Relaxed structures from a DFT study of CF3CO adsorbed on Ru(0001)

They can include metastable forms and reference structures, such as a clean host or a free molecule. Learned potentials proposed many of the starting structures, and made any amorphous part.

A slab (C2F3ORu64), relaxed in rev-vdW-DF2 with the first 32 atoms held:
70
Lattice="10.8425 0 0 -5.4212 9.3898 0 0 0 25" pbc="T T F"
Ru 0 1.565 6
Ru 2.711 1.565 6
Ru 5.421 1.565 6
Ru 8.132 1.565 6
Ru -1.355 3.912 6
Ru 1.355 3.912 6
Ru 4.066 3.912 6
Ru 6.777 3.912 6
Ru -2.711 6.26 6
Ru 0 6.26 6
Ru 2.711 6.26 6
Ru 5.421 6.26 6
Ru -4.066 8.607 6
Ru -1.355 8.607 6
Ru 1.355 8.607 6
Ru 4.066 8.607 6
Ru 1.355 0.783 8.138
Ru 4.066 0.783 8.138
Ru 6.777 0.783 8.138
Ru 9.487 0.783 8.138
Ru 0 3.13 8.138
Ru 2.711 3.13 8.138
Ru 5.421 3.13 8.138
Ru 8.132 3.13 8.138
Ru -1.355 5.477 8.138
Ru 1.355 5.477 8.138
Ru 4.066 5.477 8.138
Ru 6.777 5.477 8.138
Ru -2.711 7.825 8.138
Ru 0 7.825 8.138
Ru 2.711 7.825 8.138
Ru 5.421 7.825 8.138
Ru 0.003 1.559 10.249
Ru 2.717 1.562 10.262
Ru 5.428 1.561 10.252
Ru 8.141 1.558 10.271
Ru -1.355 3.91 10.277
Ru 1.367 3.907 10.272
Ru 4.068 3.909 10.272
Ru 6.788 3.91 10.273
Ru -2.704 6.241 10.276
Ru 0.007 6.252 10.268
Ru 2.718 6.256 10.264
Ru 5.428 6.252 10.267
Ru -4.058 8.609 10.276
Ru -1.351 8.606 10.273
Ru 1.358 8.605 10.269
Ru 4.075 8.605 10.268
Ru 6.758 0.774 12.329
Ru 9.507 0.779 12.33
Ru -0.022 3.149 12.324
Ru 5.454 3.148 12.324
Ru 8.131 3.114 12.334
Ru -1.341 5.46 12.33
Ru 1.354 5.49 12.329
Ru 4.071 5.49 12.329
Ru 6.769 5.46 12.331
Ru -2.71 7.791 12.337
Ru 0.021 7.822 12.33
Ru 2.712 7.826 12.33
Ru 5.406 7.818 12.329
Ru 1.346 0.734 12.384
Ru 4.079 0.736 12.385
Ru 2.714 3.151 12.381
C 2.724 1.065 13.971
O 2.695 2.362 14.266
F -2.69 8.244 14.915
C 2.718 0.198 15.231
F 1.618 0.407 15.982
F 3.798 0.424 16.004

A slab (C2F3ORu64), relaxed in rev-vdW-DF2 with the first 32 atoms held:
70
Lattice="10.8425 0 0 -5.4212 9.3898 0 0 0 25" pbc="T T F"
Ru 0 1.565 6
Ru 2.711 1.565 6
Ru 5.421 1.565 6
Ru 8.132 1.565 6
Ru -1.355 3.912 6
Ru 1.355 3.912 6
Ru 4.066 3.912 6
Ru 6.777 3.912 6
Ru -2.711 6.26 6
Ru 0 6.26 6
Ru 2.711 6.26 6
Ru 5.421 6.26 6
Ru -4.066 8.607 6
Ru -1.355 8.607 6
Ru 1.355 8.607 6
Ru 4.066 8.607 6
Ru 1.355 0.783 8.138
Ru 4.066 0.783 8.138
Ru 6.777 0.783 8.138
Ru 9.487 0.783 8.138
Ru 0 3.13 8.138
Ru 2.711 3.13 8.138
Ru 5.421 3.13 8.138
Ru 8.132 3.13 8.138
Ru -1.355 5.477 8.138
Ru 1.355 5.477 8.138
Ru 4.066 5.477 8.138
Ru 6.777 5.477 8.138
Ru -2.711 7.825 8.138
Ru 0 7.825 8.138
Ru 2.711 7.825 8.138
Ru 5.421 7.825 8.138
Ru 6.782 3.916 10.245
Ru 4.075 8.604 10.249
Ru -0.004 1.559 10.295
Ru 2.722 1.559 10.272
Ru 5.425 1.559 10.268
Ru 8.142 1.564 10.258
Ru -1.351 3.911 10.265
Ru 1.373 3.909 10.275
Ru 4.066 3.909 10.273
Ru -2.703 6.255 10.268
Ru 0.011 6.256 10.267
Ru 2.719 6.255 10.276
Ru 5.431 6.256 10.271
Ru -4.064 8.604 10.268
Ru -1.348 8.604 10.265
Ru 1.359 8.611 10.277
Ru 1.372 0.764 12.331
Ru 4.076 0.777 12.329
Ru 0.038 3.147 12.335
Ru 2.732 3.119 12.333
Ru 5.409 3.14 12.323
Ru -1.355 5.493 12.326
Ru 1.368 5.487 12.324
Ru 4.085 5.469 12.331
Ru 6.79 5.468 12.33
Ru -2.71 7.824 12.33
Ru -0.011 7.81 12.331
Ru 2.709 7.774 12.318
Ru 5.43 7.821 12.328
Ru 6.768 0.768 12.368
Ru 9.525 0.807 12.418
Ru 8.144 3.16 12.386
C 8.617 1.981 13.984
O 7.898 0.861 14.138
F -0.465 3.241 14.999
C 9.348 2.373 15.266
F 9.881 1.312 15.905
F 8.516 3 16.124

A slab (C2F3ORu64), relaxed in rev-vdW-DF2 with the first 32 atoms held:
70
Lattice="10.8425 0 0 -5.4212 9.3898 0 0 0 25" pbc="T T F"
Ru 0 1.565 6
Ru 2.711 1.565 6
Ru 5.421 1.565 6
Ru 8.132 1.565 6
Ru -1.355 3.912 6
Ru 1.355 3.912 6
Ru 4.066 3.912 6
Ru 6.777 3.912 6
Ru -2.711 6.26 6
Ru 0 6.26 6
Ru 2.711 6.26 6
Ru 5.421 6.26 6
Ru -4.066 8.607 6
Ru -1.355 8.607 6
Ru 1.355 8.607 6
Ru 4.066 8.607 6
Ru 1.355 0.783 8.138
Ru 4.066 0.783 8.138
Ru 6.777 0.783 8.138
Ru 9.487 0.783 8.138
Ru 0 3.13 8.138
Ru 2.711 3.13 8.138
Ru 5.421 3.13 8.138
Ru 8.132 3.13 8.138
Ru -1.355 5.477 8.138
Ru 1.355 5.477 8.138
Ru 4.066 5.477 8.138
Ru 6.777 5.477 8.138
Ru -2.711 7.825 8.138
Ru 0 7.825 8.138
Ru 2.711 7.825 8.138
Ru 5.421 7.825 8.138
Ru 6.784 3.9 10.243
Ru -2.703 6.252 10.249
Ru 0.006 1.561 10.268
Ru 2.712 1.559 10.27
Ru 5.425 1.56 10.27
Ru 8.14 1.559 10.276
Ru -1.355 3.911 10.268
Ru 1.359 3.909 10.268
Ru 4.077 3.911 10.272
Ru 0.006 6.255 10.273
Ru 2.718 6.257 10.273
Ru 5.437 6.251 10.265
Ru -4.066 8.606 10.268
Ru -1.346 8.607 10.276
Ru 1.362 8.599 10.275
Ru 4.071 8.614 10.274
Ru 1.364 0.803 12.332
Ru 4.067 0.783 12.329
Ru 6.779 0.778 12.331
Ru 9.481 0.805 12.331
Ru 0 3.13 12.333
Ru 2.706 3.126 12.331
Ru 5.418 3.117 12.327
Ru 8.134 3.133 12.329
Ru -1.347 5.478 12.333
Ru 1.352 5.475 12.331
Ru 4.042 5.451 12.325
Ru -2.673 7.84 12.318
Ru 0.008 7.819 12.335
Ru 2.693 7.83 12.327
Ru 6.769 5.488 12.43
Ru 5.42 7.828 12.364
C 6.332 6.163 14.247
O 5.696 7.255 14.398
F 7.513 4.427 15.431
C 6.664 5.465 15.588
F 5.524 4.987 16.142
F -3.616 6.332 16.455

A slab (C2F3ORu64), relaxed in rev-vdW-DF2 with the first 32 atoms held:
70
Lattice="10.8425 0 0 -5.4212 9.3898 0 0 0 25" pbc="T T F"
Ru 0 1.565 6
Ru 2.711 1.565 6
Ru 5.421 1.565 6
Ru 8.132 1.565 6
Ru -1.355 3.912 6
Ru 1.355 3.912 6
Ru 4.066 3.912 6
Ru 6.777 3.912 6
Ru -2.711 6.26 6
Ru 0 6.26 6
Ru 2.711 6.26 6
Ru 5.421 6.26 6
Ru -4.066 8.607 6
Ru -1.355 8.607 6
Ru 1.355 8.607 6
Ru 4.066 8.607 6
Ru 1.355 0.783 8.138
Ru 4.066 0.783 8.138
Ru 6.777 0.783 8.138
Ru 9.487 0.783 8.138
Ru 0 3.13 8.138
Ru 2.711 3.13 8.138
Ru 5.421 3.13 8.138
Ru 8.132 3.13 8.138
Ru -1.355 5.477 8.138
Ru 1.355 5.477 8.138
Ru 4.066 5.477 8.138
Ru 6.777 5.477 8.138
Ru -2.711 7.825 8.138
Ru 0 7.825 8.138
Ru 2.711 7.825 8.138
Ru 5.421 7.825 8.138
Ru 6.779 3.9 10.244
Ru 5.428 6.249 10.25
Ru 0.012 1.558 10.27
Ru 2.719 1.562 10.267
Ru 5.428 1.56 10.276
Ru 8.144 1.558 10.271
Ru -1.353 3.913 10.273
Ru 1.364 3.909 10.27
Ru 4.078 3.911 10.266
Ru -2.713 6.253 10.264
Ru 0.005 6.257 10.273
Ru 2.718 6.255 10.274
Ru -4.052 8.605 10.267
Ru -1.347 8.613 10.275
Ru 1.362 8.599 10.273
Ru 4.07 8.608 10.278
Ru 1.354 0.801 12.331
Ru 4.078 0.804 12.332
Ru 6.781 0.778 12.332
Ru 9.493 0.786 12.331
Ru 0.009 3.124 12.332
Ru 2.713 3.13 12.333
Ru 5.425 3.131 12.332
Ru 8.14 3.118 12.324
Ru -1.327 5.452 12.324
Ru 1.364 5.476 12.332
Ru 4.065 5.478 12.334
Ru 0.026 7.832 12.328
Ru 2.709 7.818 12.334
Ru 5.392 7.836 12.318
Ru 6.791 5.487 12.429
Ru -2.703 7.83 12.366
C 7.261 6.142 14.245
O -2.945 7.235 14.395
F 6.269 4.286 15.423
C 6.915 5.459 15.591
F -2.801 5.214 16.295
F 6.119 6.268 16.326

A slab (C2F3ORu64), relaxed in rev-vdW-DF2 with the first 32 atoms held:
70
Lattice="10.8425 0 0 -5.4212 9.3898 0 0 0 25" pbc="T T F"
Ru 0 1.565 6
Ru 2.711 1.565 6
Ru 5.421 1.565 6
Ru 8.132 1.565 6
Ru -1.355 3.912 6
Ru 1.355 3.912 6
Ru 4.066 3.912 6
Ru 6.777 3.912 6
Ru -2.711 6.26 6
Ru 0 6.26 6
Ru 2.711 6.26 6
Ru 5.421 6.26 6
Ru -4.066 8.607 6
Ru -1.355 8.607 6
Ru 1.355 8.607 6
Ru 4.066 8.607 6
Ru 1.355 0.783 8.138
Ru 4.066 0.783 8.138
Ru 6.777 0.783 8.138
Ru 9.487 0.783 8.138
Ru 0 3.13 8.138
Ru 2.711 3.13 8.138
Ru 5.421 3.13 8.138
Ru 8.132 3.13 8.138
Ru -1.355 5.477 8.138
Ru 1.355 5.477 8.138
Ru 4.066 5.477 8.138
Ru 6.777 5.477 8.138
Ru -2.711 7.825 8.138
Ru 0 7.825 8.138
Ru 2.711 7.825 8.138
Ru 5.421 7.825 8.138
Ru 5.418 1.564 10.243
Ru 0.015 1.56 10.276
Ru 2.716 1.56 10.276
Ru 8.131 1.555 10.264
Ru -1.346 3.906 10.272
Ru 1.359 3.91 10.273
Ru 4.073 3.914 10.272
Ru 6.784 3.904 10.273
Ru -2.702 6.258 10.269
Ru 0.006 6.258 10.271
Ru 2.721 6.252 10.277
Ru 5.428 6.26 10.269
Ru -4.058 8.605 10.267
Ru -1.342 8.608 10.267
Ru 1.356 8.605 10.251
Ru 4.075 8.608 10.267
Ru 1.382 0.775 12.332
Ru 4.072 0.779 12.33
Ru 0.023 3.146 12.329
Ru 2.712 3.13 12.33
Ru 5.421 3.138 12.327
Ru 8.131 3.163 12.325
Ru -1.351 5.479 12.329
Ru 1.354 5.474 12.335
Ru 4.074 5.476 12.332
Ru 6.779 5.486 12.332
Ru -2.708 7.825 12.334
Ru 0.003 7.817 12.335
Ru 2.707 7.786 12.318
Ru 5.44 7.81 12.329
Ru 6.793 0.786 12.429
Ru 9.497 0.779 12.366
C 7.596 0.855 14.246
O 8.86 0.854 14.397
F 5.509 1.118 15.424
C 6.825 0.868 15.589
F 1.525 9.048 16.185
F 7.322 1.805 16.423
